Relaxed point defects in Ga3SiCN3 (Pm)

Each is one defect in a periodic cell, named by the atoms that it adds and removes. Nearby atoms may have rearranged, and its site needn't be the most stable one. Unless it was free, the lattice is the bulk crystal's, which may come from another functional.

One interstitial N atom (C8Ga24N25Si8, charge +1), loosely relaxed in r2SCAN:
65
Lattice="-5.1097 6.2905 -5.4564 -5.1097 -6.2905 -5.4564 -5.173 6.2905 5.4568" pbc="T T T"
N -8.463 -1.544 -8.169
Si -10.264 1.59 -8.202
N -8.457 1.624 -8.162
C -10.85 3.171 -7.374
Ga -7.681 0.027 -7.269
Ga -7.978 3.256 -7.236
Ga -5.11 -3.128 -5.455
Ga -10.237 0.075 -5.51
N -8.29 0.026 -5.428
Ga -5.121 0.001 -5.438
Ga -10.3 3.178 -5.442
N -8.323 3.159 -5.385
N -13.446 6.315 -5.402
Ga -10.251 6.285 -5.441
N -8.291 6.295 -5.425
Ga -5.083 3.037 -5.173
Ga -7.709 -1.557 -4.507
Ga -7.697 1.578 -4.479
Ga -12.832 4.749 -4.486
Ga -7.678 4.734 -4.493
N -5.698 -4.709 -4.431
N -5.747 -1.563 -4.408
N -10.858 1.612 -4.415
N -10.863 4.737 -4.392
N -5.708 4.71 -4.397
N -5.749 1.487 -4.284
N -3.414 -1.486 -2.757
Si -10.166 7.685 -2.773
N -8.58 -1.553 -2.725
Si -5.195 -1.526 -2.73
N -8.502 1.606 -2.713
N -3.375 1.604 -2.704
Si -10.277 1.667 -2.727
Si -10.277 4.705 -2.713
N -8.493 4.728 -2.716
Si -5.131 4.737 -2.702
N -8.428 7.838 -2.748
Si -5.155 1.56 -2.64
C -5.767 0 -1.85
C -10.879 3.184 -1.896
C -5.728 3.163 -1.885
C -10.863 6.243 -1.896
C -5.719 6.318 -1.931
N -11.242 10.144 -1.91
Ga -7.756 0.028 -1.792
Ga -2.582 0.045 -1.811
Ga -7.716 3.164 -1.802
Ga -2.584 3.173 -1.808
Ga -7.693 6.279 -1.803
Ga -7.755 9.449 -1.815
C -10.707 8.987 -1.591
N -8.325 3.168 0.044
Ga -5.131 3.176 0.011
N -3.186 3.157 0.041
N -8.338 6.324 0.026
N -8.329 9.45 0.051
Ga -2.544 1.582 0.924
Ga -7.737 4.752 0.934
Ga -7.714 1.602 0.965
N -5.758 4.805 0.959
Ga -7.714 7.866 0.978
N -5.73 1.601 1.071
Si -5.22 4.989 2.597
C -5.775 6.442 3.531
Ga -5.176 6.287 5.438

One interstitial N atom (C8Ga24N25Si8, charge +3), loosely relaxed in r2SCAN:
65
Lattice="-5.1097 6.2905 -5.4564 -5.1097 -6.2905 -5.4564 -5.173 6.2905 5.4568" pbc="T T T"
Si -10.145 1.217 -8.34
N -8.428 -1.557 -8.166
N -8.459 1.574 -8.179
C -10.986 2.665 -7.463
Ga -7.645 -3.118 -7.252
Ga -7.666 3.167 -7.269
Ga -7.653 -0.011 -7.233
N -10.715 3.753 -7.074
Ga -10.197 0.012 -5.443
N -8.257 0.022 -5.404
N -8.239 3.173 -5.414
Ga -5.135 3.167 -5.403
N -13.395 6.308 -5.423
N -8.262 6.31 -5.414
Ga -10.083 3.214 -5.047
Ga -7.654 -1.552 -4.496
Ga -7.637 1.573 -4.476
Ga -12.801 4.755 -4.476
Ga -7.629 4.773 -4.473
N -5.683 -4.734 -4.442
N -5.673 -1.546 -4.366
N -10.822 1.591 -4.397
N -5.681 1.601 -4.393
N -5.674 4.74 -4.393
N -10.832 4.8 -4.356
Si -4.997 -1.203 -2.818
N -8.48 -1.516 -2.725
N -3.308 -1.521 -2.721
Si -10.242 1.595 -2.68
N -8.468 1.605 -2.715
N -3.318 1.612 -2.711
Si -5.096 1.665 -2.711
N -8.472 4.738 -2.713
Si -5.092 4.67 -2.704
Si -10.247 4.765 -2.658
N -8.485 7.841 -2.736
Si -10.294 7.857 -2.74
C -5.698 0.141 -1.885
C -10.831 3.175 -1.887
C -5.705 3.167 -1.885
C -5.706 6.197 -1.884
C -10.855 6.322 -1.877
C -10.814 9.465 -1.907
Ga -7.689 0.05 -1.808
Ga -2.534 0.067 -1.783
Ga -7.689 3.172 -1.804
Ga -7.695 6.284 -1.801
Ga -8.243 9.455 -1.777
Ga -10.227 -0.031 -0.046
Ga -5.096 0.056 0.016
Ga -10.222 3.171 0.014
N -8.289 3.173 0.046
Ga -5.099 3.173 0.006
N -8.29 6.324 0.04
Ga -10.239 6.35 -0.003
N -3.14 3.171 0.052
N -8.305 9.461 0.08
Ga -7.675 1.601 0.93
Ga -2.556 1.592 0.941
Ga -7.667 4.744 0.929
N -5.724 1.604 1.045
N -5.716 4.747 1.036
Ga -7.69 7.879 0.978
Si -5.176 4.778 2.705
C -5.74 6.32 3.543

One interstitial N atom (C8Ga24N25Si8, charge -1), loosely relaxed in r2SCAN:
65
Lattice="-5.1097 6.2905 -5.4564 -5.1097 -6.2905 -5.4564 -5.173 6.2905 5.4568" pbc="T T T"
N -8.476 -1.57 -8.17
N -8.542 1.531 -8.219
Si -10.298 1.564 -8.204
C -10.883 3.152 -7.39
Ga -7.684 0.02 -7.286
Ga -7.773 3.065 -7.217
Ga -5.113 -3.137 -5.458
Ga -5.124 0.034 -5.458
Ga -10.251 0.056 -5.472
Ga -10.297 3.182 -5.481
Ga -10.239 6.283 -5.456
N -8.295 0.037 -5.438
Ga -5.121 3.098 -5.371
N -8.364 3.17 -5.385
N -13.446 6.298 -5.434
N -8.284 6.291 -5.434
Ga -7.674 -1.538 -4.522
Ga -7.675 1.608 -4.511
Ga -12.848 4.735 -4.499
Ga -7.668 4.723 -4.513
N -5.736 -4.718 -4.429
N -5.71 -1.559 -4.412
N -10.864 1.63 -4.427
N -10.873 4.734 -4.41
N -5.73 1.536 -4.303
N -5.715 4.716 -4.349
N -8.494 -1.504 -2.759
Si -5.148 -1.569 -2.726
N -3.362 -1.6 -2.707
N -8.48 1.63 -2.73
Si -5.137 1.565 -2.66
N -3.36 1.578 -2.704
Si -10.262 1.717 -2.745
Si -10.279 4.72 -2.728
N -8.494 4.733 -2.728
Si -5.145 4.726 -2.685
Si -10.288 7.756 -2.722
N -8.504 7.86 -2.746
C -5.725 -0.014 -1.877
C -10.874 3.214 -1.903
C -5.719 3.154 -1.857
C -10.875 6.215 -1.907
C -5.755 6.302 -1.894
Ga -7.713 0.045 -1.812
Ga -2.53 -0.024 -1.816
Ga -7.707 3.178 -1.803
Ga -2.581 3.155 -1.812
Ga -7.737 6.3 -1.806
Ga -7.784 9.464 -1.836
C -11.062 8.922 -1.656
N -10.991 10.4 -1.605
N -8.324 3.163 0.041
Ga -5.136 3.172 0.047
N -3.182 3.168 0.04
N -8.335 6.308 0.045
N -8.348 9.451 0.028
Ga -2.58 1.578 0.938
Ga -7.73 1.579 0.961
N -5.744 1.566 1.037
Ga -7.723 4.732 0.98
Ga -7.729 7.88 0.969
N -5.741 4.777 1.058
Si -5.142 5.036 2.711
C -5.747 6.556 3.528
Ga -5.19 6.261 5.417

One interstitial N atom (C8Ga24N25Si8, charge -3), loosely relaxed in r2SCAN:
65
Lattice="-5.1097 6.2905 -5.4564 -5.1097 -6.2905 -5.4564 -5.173 6.2905 5.4568" pbc="T T T"
N -8.498 -1.555 -8.161
N -8.669 1.507 -8.095
Si -10.386 1.566 -8.15
Ga -7.584 3.102 -7.448
C -10.877 3.185 -7.364
Ga -7.727 0.031 -7.271
N -8.105 6.125 -5.55
Ga -10.091 6.168 -5.555
Ga -5.281 -3.122 -5.487
Ga -10.225 3.145 -5.488
N -8.279 3.106 -5.48
Ga -10.24 0.032 -5.446
N -8.289 0.03 -5.415
Ga -5.037 3.19 -5.372
N -13.495 6.28 -5.429
Ga -5.213 6.303 -5.437
Ga -7.702 -1.542 -4.497
Ga -7.665 1.587 -4.524
Ga -7.648 4.641 -4.532
Ga -12.817 4.757 -4.467
N -5.817 -4.711 -4.398
N -5.742 -1.533 -4.424
N -10.846 1.605 -4.422
N -5.695 1.592 -4.389
N -10.849 4.718 -4.445
N -5.702 4.724 -4.334
Si -10.393 8.01 -2.878
Si -5.142 -1.572 -2.756
N -3.377 -1.574 -2.752
Si -10.3 4.781 -2.757
N -8.52 4.752 -2.765
N -8.461 -1.523 -2.705
Si -10.275 1.628 -2.744
N -8.49 1.599 -2.744
Si -5.144 1.578 -2.695
N -3.366 1.576 -2.705
Si -5.168 4.731 -2.657
N -8.47 7.922 -2.547
C -10.914 3.194 -1.973
C -10.913 6.36 -1.957
C -5.729 -0.009 -1.93
Ga -2.524 -0.039 -1.9
C -5.761 3.141 -1.857
C -5.803 6.277 -1.859
Ga -7.714 0.035 -1.798
Ga -7.769 3.18 -1.82
Ga -2.61 3.167 -1.814
Ga -7.777 6.316 -1.776
Ga -7.743 9.473 -1.757
C -10.744 9.574 -1.739
N -8.548 3.186 -0.083
N -3.14 3.232 0.008
Ga -10.275 6.312 -0.033
Ga -5.226 3.06 0.128
N -8.323 6.237 0.091
N -8.268 9.453 0.126
N -4.788 1.363 0.92
Ga -2.829 1.529 0.965
Ga -8.032 1.614 0.955
Ga -7.654 4.546 0.974
Ga -7.71 7.834 0.968
N -5.674 4.831 1.072
N -6.668 2.54 1.674
Si -5.131 4.78 2.774
C -5.723 6.369 3.531

One interstitial N atom (C8Ga24N25Si8, charge +2, atomic moments summing to 0.7 μB), loosely relaxed in r2SCAN:
65
Lattice="-5.1097 6.2905 -5.4564 -5.1097 -6.2905 -5.4564 -5.173 6.2905 5.4568" pbc="T T T"
N -8.47 -1.549 -8.173
Si -10.273 1.583 -8.201
N -8.466 1.602 -8.172
C -10.838 3.172 -7.369
Ga -7.696 0.012 -7.267
Ga -8.085 3.23 -7.251
Ga -5.11 -3.124 -5.452
Ga -10.241 0.072 -5.5
Ga -10.249 6.283 -5.454
N -8.295 0.028 -5.426
Ga -5.115 -0.003 -5.438
Ga -10.302 3.173 -5.427
N -8.312 3.166 -5.392
N -13.441 6.318 -5.406
N -8.295 6.302 -5.424
Ga -5.028 3.09 -5.127
Ga -7.703 -1.553 -4.513
Ga -7.703 1.582 -4.482
Ga -7.688 4.744 -4.487
Ga -12.822 4.761 -4.481
N -5.708 -4.702 -4.424
N -5.745 -1.557 -4.41
N -10.857 1.605 -4.404
N -10.86 4.738 -4.395
N -5.713 4.731 -4.398
N -5.742 1.52 -4.329
N -3.407 -1.484 -2.752
Si -10.169 7.611 -2.797
N -8.56 -1.546 -2.718
Si -5.196 -1.519 -2.736
N -8.503 1.607 -2.714
Si -5.153 1.573 -2.656
N -3.375 1.608 -2.712
Si -10.278 1.661 -2.716
Si -10.279 4.689 -2.713
N -8.498 4.73 -2.715
Si -5.137 4.744 -2.694
N -8.451 7.845 -2.739
N -11.215 10.058 -1.976
C -5.764 0.014 -1.87
C -10.883 3.175 -1.891
C -5.731 3.167 -1.888
C -10.876 6.224 -1.888
C -5.729 6.318 -1.92
Ga -7.745 0.042 -1.79
Ga -2.593 0.056 -1.811
Ga -7.719 3.166 -1.8
Ga -2.587 3.174 -1.806
Ga -7.699 6.274 -1.793
Ga -7.74 9.454 -1.815
C -10.686 8.982 -1.621
Ga -10.276 0.02 0.001
N -8.324 3.17 0.048
Ga -5.13 3.173 0.013
N -3.19 3.163 0.044
N -8.338 6.325 0.031
N -8.312 9.456 0.047
Ga -2.551 1.589 0.923
Ga -7.739 4.753 0.936
Ga -7.718 1.602 0.96
N -5.759 4.792 0.995
Ga -7.706 7.863 0.979
N -5.735 1.595 1.076
Si -5.17 5.029 2.599
C -5.778 6.425 3.553

One interstitial N atom (C8Ga24N25Si8, charge -2, atomic moments summing to 0.8 μB), loosely relaxed in r2SCAN:
65
Lattice="-5.1097 6.2905 -5.4564 -5.1097 -6.2905 -5.4564 -5.173 6.2905 5.4568" pbc="T T T"
N -8.493 -1.548 -8.162
Si -10.366 1.579 -8.149
N -8.631 1.551 -8.101
Ga -7.618 3.115 -7.353
C -10.876 3.184 -7.361
Ga -7.718 0.037 -7.272
Ga -10.126 6.144 -5.566
Ga -5.257 -3.118 -5.485
Ga -10.24 3.141 -5.477
N -8.143 6.165 -5.517
Ga -10.245 0.031 -5.443
N -8.293 0.035 -5.416
N -8.29 3.125 -5.449
Ga -5.054 3.191 -5.379
N -13.496 6.279 -5.432
Ga -5.204 6.301 -5.444
Ga -7.695 -1.532 -4.494
Ga -7.672 1.59 -4.51
Ga -7.655 4.666 -4.508
Ga -12.823 4.755 -4.471
N -5.8 -4.706 -4.398
N -5.735 -1.537 -4.424
N -10.851 1.599 -4.416
N -5.702 1.595 -4.391
N -10.855 4.712 -4.434
N -5.707 4.733 -4.344
Si -5.14 -1.577 -2.757
N -3.361 -1.588 -2.751
Si -10.352 7.961 -2.831
N -8.481 -1.533 -2.711
Si -10.28 1.616 -2.736
N -8.495 1.597 -2.732
Si -5.146 1.58 -2.701
N -3.367 1.579 -2.708
N -8.518 4.748 -2.749
Si -5.164 4.738 -2.669
Si -10.299 4.766 -2.746
N -8.474 7.915 -2.584
C -10.909 3.182 -1.961
C -5.733 -0.013 -1.942
Ga -2.541 -0.025 -1.883
C -5.755 3.148 -1.869
C -10.901 6.341 -1.943
C -5.787 6.288 -1.866
Ga -7.723 0.026 -1.804
Ga -7.761 3.175 -1.812
Ga -2.605 3.17 -1.817
Ga -7.764 6.316 -1.785
C -10.779 9.542 -1.758
Ga -7.744 9.473 -1.767
N -8.513 3.195 -0.053
N -3.142 3.232 0.013
Ga -10.282 6.317 -0.025
Ga -5.181 3.104 0.08
N -8.33 6.269 0.074
N -8.285 9.457 0.108
N -4.854 1.367 0.893
Ga -8.034 1.606 0.949
Ga -7.681 4.623 0.947
Ga -2.784 1.555 0.962
Ga -7.712 7.852 0.968
N -5.703 4.808 1.063
N -6.55 2.383 1.609
Si -5.152 4.762 2.765
C -5.74 6.35 3.532

One interstitial C atom (C9Ga24N24Si8, charge +2), loosely relaxed in r2SCAN:
65
Lattice="-5.1097 6.2905 -5.4564 -5.1097 -6.2905 -5.4564 -5.173 6.2905 5.4568" pbc="T T T"
N -8.474 -1.609 -8.213
Si -10.242 1.588 -8.202
N -8.435 1.578 -8.188
C -10.805 3.141 -7.353
Ga -12.777 3.194 -7.259
Ga -7.666 3.166 -7.281
Ga -8.018 -0.036 -7.243
Ga -10.217 3.125 -5.469
N -8.313 0.008 -5.388
N -8.265 3.149 -5.435
N -13.398 6.3 -5.429
N -8.265 6.301 -5.432
Ga -5.019 -0.036 -5.179
Ga -7.668 -1.573 -4.5
Ga -7.672 1.586 -4.503
Ga -12.812 4.725 -4.522
Ga -7.661 4.728 -4.53
N -5.678 -4.719 -4.427
N -5.698 -1.623 -4.363
N -10.839 1.571 -4.421
N -5.696 1.583 -4.419
N -10.836 4.722 -4.394
N -5.701 4.722 -4.445
Si -10.14 8.23 -2.909
Si -10.217 4.444 -2.794
Si -5.156 4.702 -2.769
N -8.433 7.932 -2.772
N -8.469 -1.556 -2.729
Si -5.104 -1.588 -2.682
N -3.329 -1.568 -2.734
Si -10.246 1.506 -2.742
N -8.469 1.565 -2.735
Si -5.119 1.579 -2.713
N -3.343 1.565 -2.741
N -8.501 4.714 -2.729
C -10.779 6.799 -2.046
C -5.697 -0.002 -1.907
C -10.851 3.013 -1.913
C -5.728 3.152 -1.946
C -5.709 6.29 -1.934
C -10.848 9.549 -1.919
Ga -7.683 0.007 -1.821
Ga -2.555 0.003 -1.828
Ga -7.701 3.126 -1.813
Ga -2.557 3.121 -1.839
Ga -7.719 6.311 -1.843
C -11.109 5.701 -1.576
Ga -5.105 3.212 -0.08
Ga -10.247 0.003 -0.018
Ga -5.096 0.016 -0.002
Ga -10.252 3.126 -0.006
N -8.306 3.153 0.024
N -3.153 3.166 0.001
N -8.309 6.296 0.011
Ga -5.173 6.3 0.003
N -8.302 9.442 0.023
Ga -10.247 9.45 -0.016
Ga -7.693 1.585 0.934
Ga -2.518 1.589 0.896
N -5.707 1.642 0.978
Ga -7.683 4.708 0.95
N -5.723 4.733 1.034
Ga -7.69 7.882 0.95
Si -5.138 4.789 2.721
C -5.742 6.293 3.545

One interstitial C atom (C9Ga24N24Si8, charge +4), loosely relaxed in r2SCAN:
65
Lattice="-5.1097 6.2905 -5.4564 -5.1097 -6.2905 -5.4564 -5.173 6.2905 5.4568" pbc="T T T"
N -8.473 -1.579 -8.198
Si -10.283 1.583 -8.197
N -8.495 1.566 -8.167
C -10.846 3.144 -7.359
Ga -7.714 -0.021 -7.289
Ga -7.868 3.146 -7.245
Ga -10.188 0.198 -5.594
Ga -10.184 6.079 -5.599
Ga -5.159 -3.146 -5.487
Ga -10.266 3.143 -5.45
Ga -5.115 -6.258 -5.436
N -8.312 -0.008 -5.427
Ga -5.116 -0.034 -5.439
N -8.293 3.144 -5.404
Ga -5.094 3.145 -5.353
N -13.431 6.294 -5.43
N -8.31 6.295 -5.427
Ga -7.696 -1.57 -4.506
Ga -7.694 1.565 -4.49
N -5.727 1.556 -4.456
Ga -12.847 4.72 -4.512
Ga -7.692 4.722 -4.49
N -5.725 4.733 -4.454
N -5.737 -4.709 -4.417
N -5.737 -1.582 -4.417
N -10.873 1.555 -4.416
N -10.873 4.732 -4.415
Si -5.135 1.568 -2.77
Si -5.134 4.721 -2.767
N -8.476 -1.551 -2.703
Si -5.173 -1.585 -2.742
N -3.384 -1.566 -2.712
Si -10.273 1.598 -2.728
N -8.504 1.571 -2.732
N -3.364 1.576 -2.742
Si -10.273 4.691 -2.727
N -8.504 4.718 -2.732
N -8.478 7.839 -2.704
Si -10.183 7.689 -2.579
C -10.898 9.437 -2.051
C -5.766 3.144 -2.003
C -5.745 0.015 -1.947
C -10.876 3.144 -1.937
Ga -2.558 3.144 -1.859
C -10.897 6.223 -1.876
C -5.746 6.274 -1.946
Ga -7.71 0.045 -1.807
Ga -2.601 0.02 -1.832
Ga -7.751 3.144 -1.833
Ga -7.711 6.245 -1.808
Ga -7.708 9.434 -1.811
Ga -5.02 3.139 -0.243
N -8.369 3.145 0.006
N -3.164 3.143 0.015
N -8.323 6.287 0.025
N -8.36 9.435 0.003
Ga -7.879 1.58 0.943
Ga -7.881 4.711 0.942
Ga -7.737 7.859 0.944
Ga -2.586 1.567 0.951
N -5.854 1.939 1.282
N -5.849 4.359 1.282
C -5.925 3.148 1.962
Si -5.071 4.893 2.878
C -5.784 6.358 3.583

One interstitial C atom (C9Ga24N24Si8, charge -2), loosely relaxed in r2SCAN:
65
Lattice="-5.1097 6.2905 -5.4564 -5.1097 -6.2905 -5.4564 -5.173 6.2905 5.4568" pbc="T T T"
N -8.514 -1.572 -8.229
Si -10.276 1.576 -8.221
N -8.516 1.567 -8.229
C -10.842 3.121 -7.351
Ga -7.629 -3.08 -7.291
Ga -7.626 3.073 -7.291
Ga -7.731 -0.003 -7.21
Ga -10.232 3.104 -5.48
N -8.279 3.121 -5.454
N -8.381 -0.001 -5.39
Ga -5.095 -0.006 -5.396
N -13.417 6.289 -5.444
Ga -10.227 6.291 -5.411
N -8.273 6.289 -5.434
Ga -7.639 -1.55 -4.552
Ga -7.64 1.547 -4.552
Ga -12.823 4.713 -4.506
Ga -7.67 4.696 -4.541
N -5.715 4.7 -4.45
N -5.715 -4.708 -4.449
N -10.858 1.547 -4.436
N -10.837 4.678 -4.428
N -5.702 -1.592 -4.303
N -5.702 1.579 -4.307
N -8.463 -1.549 -2.757
Si -10.247 1.492 -2.759
N -8.464 1.548 -2.755
N -8.49 4.676 -2.773
Si -5.166 4.71 -2.766
N -8.489 7.902 -2.774
Si -5.12 -1.589 -2.661
N -3.343 -1.585 -2.71
Si -5.121 1.581 -2.664
N -3.344 1.579 -2.711
Si -10.274 4.501 -2.729
Si -10.273 8.084 -2.733
C -5.777 6.288 -1.963
C -5.694 -0.004 -1.854
C -10.844 2.945 -1.942
C -5.73 3.164 -1.898
Ga -7.789 6.29 -1.855
C -10.843 9.638 -1.946
Ga -7.682 -0.002 -1.83
Ga -2.558 -0.003 -1.83
Ga -7.715 3.126 -1.83
Ga -7.717 9.452 -1.83
C -11.067 5.532 -1.597
C -11.069 7.055 -1.603
Ga -10.29 3.207 -0.051
Ga -5.189 6.29 -0.055
Ga -10.291 9.363 -0.058
Ga -10.268 -0.004 -0.025
N -8.325 3.15 0.015
Ga -5.123 3.185 -0.026
N -3.17 3.166 0.001
N -8.321 6.288 0.022
N -8.326 9.427 0.016
Ga -2.562 1.591 0.915
Ga -7.712 1.574 0.952
N -5.728 1.614 1.023
Ga -7.722 4.709 0.959
N -5.748 4.743 1.018
Ga -7.722 7.868 0.957
Si -5.137 4.8 2.695
C -5.743 6.291 3.53

One interstitial C atom (C9Ga24N24Si8, charge -4), loosely relaxed in r2SCAN:
65
Lattice="-5.1097 6.2905 -5.4564 -5.1097 -6.2905 -5.4564 -5.173 6.2905 5.4568" pbc="T T T"
N -8.523 -1.614 -8.14
Si -10.33 1.597 -8.119
N -8.663 1.61 -7.844
Ga -7.61 0.014 -7.438
Ga -7.687 3.147 -7.342
C -10.87 3.203 -7.32
Ga -12.807 3.211 -7.169
Ga -5.152 -6.198 -5.461
Ga -5.223 -3.179 -5.504
Ga -10.148 0.013 -5.501
N -8.208 -0.023 -5.501
Ga -10.18 3.155 -5.467
Ga -10.172 6.27 -5.462
N -8.225 3.163 -5.432
N -8.217 6.287 -5.449
Ga -7.631 1.542 -4.62
Ga -7.711 -1.58 -4.52
N -10.829 1.582 -4.466
Ga -7.641 4.739 -4.543
N -5.814 -4.695 -4.352
N -5.721 -1.582 -4.369
N -5.663 1.557 -4.441
N -10.783 4.7 -4.438
N -5.698 4.753 -4.425
Ga -12.791 4.892 -4.433
Ga -12.601 7.438 -4.198
N -8.51 1.53 -2.897
Si -10.281 1.58 -2.776
N -8.49 4.769 -2.809
N -8.446 -1.57 -2.7
Si -5.156 -1.553 -2.691
Si -5.141 1.589 -2.738
N -3.364 1.576 -2.729
Si -10.259 4.729 -2.739
Si -5.155 4.719 -2.725
Si -10.156 7.841 -2.661
N -3.395 -1.502 -2.609
N -8.39 7.882 -2.519
C -10.931 3.15 -2
Ga -7.765 3.12 -2.025
C -5.775 3.143 -2.01
C -5.744 0.038 -1.899
C -5.766 6.261 -1.895
C -10.836 9.447 -1.916
Ga -2.562 0.045 -1.809
Ga -7.739 0.062 -1.837
Ga -2.628 3.16 -1.804
C -10.758 6.271 -1.826
Ga -7.716 6.23 -1.734
N -8.607 3.043 -0.401
N -8.449 -0.025 -0.109
Ga -5.519 3.105 0.038
N -3.214 3.183 0.011
Ga -10.203 6.22 0.047
Ga -10.243 9.472 0.011
N -8.251 6.234 0.139
N -8.296 9.497 0.124
C -7.537 2.929 0.541
Ga -2.768 1.616 1.013
Ga -7.687 7.887 0.961
N -5.161 1.506 1.096
Ga -7.567 4.721 1.14
N -5.566 4.857 1.095
Si -5.1 4.756 2.749
C -5.768 6.324 3.528

One interstitial C atom (C9Ga24N24Si8, charge +1, atomic moments summing to 0.6 μB), loosely relaxed in r2SCAN:
65
Lattice="-5.1097 6.2905 -5.4564 -5.1097 -6.2905 -5.4564 -5.173 6.2905 5.4568" pbc="T T T"
N -8.455 -1.578 -8.199
Si -10.251 1.586 -8.208
N -8.46 1.589 -8.201
C -10.82 3.146 -7.376
Ga -7.648 -3.153 -7.29
Ga -12.798 3.18 -7.272
Ga -7.649 3.16 -7.291
Ga -7.899 0.007 -7.231
Ga -10.216 3.113 -5.496
N -8.319 0.003 -5.391
N -8.261 3.141 -5.448
N -13.397 6.296 -5.435
Ga -10.208 6.295 -5.443
N -8.262 6.295 -5.432
Ga -5.066 0.002 -5.257
Ga -7.66 -1.571 -4.514
Ga -7.66 1.578 -4.515
Ga -12.805 4.721 -4.518
Ga -7.648 4.717 -4.537
N -5.69 -4.716 -4.434
N -5.691 -1.599 -4.385
N -10.834 1.561 -4.433
N -5.69 1.604 -4.388
N -10.826 4.688 -4.43
N -5.689 4.724 -4.436
Si -10.2 4.428 -2.812
N -8.467 4.683 -2.752
Si -5.138 4.713 -2.754
N -8.473 7.905 -2.751
Si -10.206 8.162 -2.814
N -8.46 -1.552 -2.742
Si -5.106 -1.577 -2.7
N -3.331 -1.564 -2.737
Si -10.241 1.498 -2.75
N -8.459 1.56 -2.742
Si -5.104 1.586 -2.702
N -3.329 1.573 -2.738
C -5.69 0.005 -1.9
C -10.837 2.987 -1.929
C -5.707 3.154 -1.921
C -5.725 6.293 -1.939
C -10.838 9.604 -1.929
Ga -7.677 0.004 -1.826
Ga -2.55 0.004 -1.83
Ga -7.685 3.119 -1.817
Ga -7.735 6.295 -1.848
C -10.995 5.646 -1.734
C -11.015 6.944 -1.745
Ga -10.248 0.004 -0.021
Ga -10.255 3.133 -0.023
N -8.303 3.15 0.019
Ga -5.107 3.188 -0.04
N -3.152 3.157 0.009
N -8.327 6.294 0.008
Ga -5.165 6.294 -0.017
N -8.303 9.44 0.022
Ga -10.254 9.455 -0.024
Ga -7.697 1.58 0.938
Ga -2.539 1.581 0.921
Ga -7.692 4.714 0.945
Ga -7.691 7.874 0.944
N -5.717 1.613 1.024
N -5.726 4.738 1.025
Si -5.131 4.803 2.708
C -5.738 6.296 3.54

One interstitial C atom (C9Ga24N24Si8, charge +3, atomic moments summing to 0.6 μB), loosely relaxed in r2SCAN:
65
Lattice="-5.1097 6.2905 -5.4564 -5.1097 -6.2905 -5.4564 -5.173 6.2905 5.4568" pbc="T T T"
N -8.472 -1.576 -8.194
Si -10.272 1.58 -8.189
N -8.493 1.565 -8.163
C -10.847 3.145 -7.358
Ga -7.705 -0.012 -7.288
Ga -7.819 3.144 -7.24
Ga -10.198 0.15 -5.566
Ga -10.199 6.14 -5.565
Ga -5.146 -3.146 -5.481
Ga -10.268 3.145 -5.45
Ga -5.113 -6.265 -5.443
N -8.305 -0.01 -5.426
Ga -5.112 -0.028 -5.443
N -8.312 3.145 -5.396
Ga -5.108 3.145 -5.405
N -13.437 6.293 -5.428
N -8.306 6.299 -5.425
Ga -7.685 -1.57 -4.504
Ga -7.697 1.57 -4.493
N -5.727 1.564 -4.455
Ga -12.849 4.721 -4.512
Ga -7.697 4.72 -4.493
N -5.727 4.724 -4.454
N -5.729 -4.714 -4.413
N -5.728 -1.578 -4.412
N -10.873 1.549 -4.415
N -10.873 4.74 -4.415
Si -5.137 1.573 -2.767
Si -5.136 4.716 -2.766
N -8.472 -1.557 -2.709
Si -5.163 -1.582 -2.732
N -3.382 -1.567 -2.706
Si -10.276 1.588 -2.726
N -8.504 1.57 -2.73
N -3.363 1.574 -2.738
Si -10.275 4.7 -2.726
N -8.504 4.72 -2.73
N -8.471 7.846 -2.709
Si -10.187 7.734 -2.611
C -5.757 3.144 -1.985
C -10.914 9.434 -2.03
C -5.746 0.019 -1.939
C -10.875 3.144 -1.935
Ga -2.561 3.144 -1.857
C -10.883 6.245 -1.886
C -5.745 6.27 -1.939
Ga -7.716 0.038 -1.805
Ga -2.596 0.01 -1.831
Ga -7.748 3.144 -1.828
Ga -7.715 6.251 -1.805
Ga -7.71 9.435 -1.809
Ga -5.022 3.145 -0.202
N -8.366 3.145 0.005
N -3.151 3.145 0.015
N -8.326 6.287 0.028
N -8.357 9.435 0.009
Ga -7.739 7.859 0.944
Ga -7.841 1.581 0.951
Ga -2.575 1.569 0.952
Ga -7.84 4.707 0.951
N -5.838 1.881 1.237
N -5.839 4.407 1.238
C -6.119 3.144 1.934
Si -5.078 4.845 2.845
C -5.775 6.333 3.57
